Relaxed structures: P63mc AlN(11-20) on C2/c SnNb2O6(100)

1 cell of AlN(11-20) on 1 of SnNb2O6(100), with [0001] along [010]; the film is strained by +3.3% and −1.9% in the plane and −0.3% along its normal. The learned potential PET-MAD placed the film on the substrate, for up to three pairs of terminations. DFT then relaxed up to 6 Å on each side of the interface, with the rest of the substrate held and the rest of the film rigid, and the same atoms of each slab alone.

The strained slab of P63mc AlN(11-20) alone (24 Al and 24 N atoms), relaxed in r2SCAN+rVV10:
48
Lattice="4.8764 0 0 0 5.5504 0 0 0 30.24" pbc="T T F"
N 3.244 0.748 6.648
N 0.806 2.559 6.647
Al 1.477 0.9 6.816
Al 3.915 2.407 6.816
Al 1.382 3.521 8.119
Al 3.821 5.336 8.119
N 3.272 3.521 8.159
N 0.834 5.336 8.159
Al 1.39 0.738 9.726
N 3.285 0.736 9.71
N 0.847 2.57 9.71
Al 3.828 2.568 9.725
Al 1.39 3.51 11.254
N 3.282 3.52 11.259
N 0.844 5.335 11.259
Al 3.828 5.346 11.254
Al 1.39 0.734 12.802
N 3.283 0.742 12.802
N 0.846 2.562 12.802
Al 3.829 2.571 12.802
Al 1.39 3.509 14.348
N 3.283 3.517 14.348
N 0.846 5.337 14.348
Al 3.829 5.346 14.348
Al 1.39 0.734 15.894
N 3.283 0.742 15.894
N 0.846 2.562 15.894
Al 3.829 2.571 15.894
Al 1.39 3.509 17.44
N 3.283 3.517 17.44
N 0.846 5.337 17.44
Al 3.829 5.346 17.44
Al 1.392 0.736 18.981
N 3.283 0.745 18.982
N 0.845 2.559 18.982
Al 3.83 2.569 18.981
Al 1.389 3.512 20.508
N 3.285 3.509 20.528
N 0.848 5.345 20.528
Al 3.828 5.342 20.508
Al 1.382 0.746 22.116
N 3.273 0.743 22.08
N 0.834 2.561 22.08
Al 3.82 2.558 22.118
Al 1.476 3.68 23.414
Al 3.916 5.175 23.413
N 3.24 3.521 23.584
N 0.803 5.334 23.584
